Relaxed structures: PdSn3 with Zn on 1 of 8 Pd sites

The cell and atoms relaxed within their starting symmetry. The learned potential PET-MAD chose the sites of any additives.

The crystal (Pd7Sn24Zn), relaxed in r2SCAN:
32
Lattice="9.249 0.001 -0.0063 -0.0418 9.2248 -0.0028 -2.3076 -2.309 8.7059" pbc="T T T"
Pd -0.003 0.007 1.46
Pd 4.629 0.003 1.46
Pd 4.605 4.608 1.46
Zn -0.025 4.611 1.558
Sn 2.317 -0.711 2.914
Sn 6.934 0.717 2.919
Sn 0.751 2.258 2.936
Sn 3.907 2.285 2.927
Sn 6.844 3.87 2.95
Sn 2.363 5.35 2.943
Sn 5.304 6.942 2.92
Sn -0.799 6.969 2.931
Sn 1.555 -0.01 5.769
Sn 7.66 0.034 5.788
Sn 4.623 1.577 5.795
Sn -0.034 3.024 5.781
Sn 3.051 4.622 5.791
Sn 6.177 4.57 5.814
Sn -0.04 6.17 5.764
Sn 4.589 7.662 5.778
Pd 2.293 2.308 7.184
Pd 2.272 6.916 7.189
Pd 6.904 6.913 7.178
Pd 6.918 2.306 7.402
Sn 0.015 -1.493 8.673
Sn 6.09 -0.067 8.659
Sn 3.121 -0.01 8.671
Sn 0.051 1.474 8.662
Sn 4.539 3.134 8.665
Sn 1.471 4.619 8.681
Sn -1.498 4.676 8.678
Sn 4.577 6.101 8.672
